Relaxed crystal structures

Ge4SeS3 (P-1), relaxed in r2SCAN+rVV10:
{"group": "P-1", "cell": {"a": 5.772, "b": 5.772, "c": 11.264, "alpha": 101.97, "beta": 101.65, "gamma": 101.43}, "sites": [["Ge", "2i", 0.114, 0.2517, 0.117], ["Ge", "2i", 0.2436, 0.624, 0.6295], ["Ge", "2i", 0.2426, 0.8628, 0.3712], ["Ge", "2i", 0.3783, 0.2492, 0.8776], ["Se", "2i", 0.2989, 0.2984, 0.3498], ["S", "2i", 0.194, 0.2135, 0.6569], ["S", "2i", 0.2077, 0.6945, 0.1495], ["S", "2i", 0.2967, 0.8087, 0.8512]]}
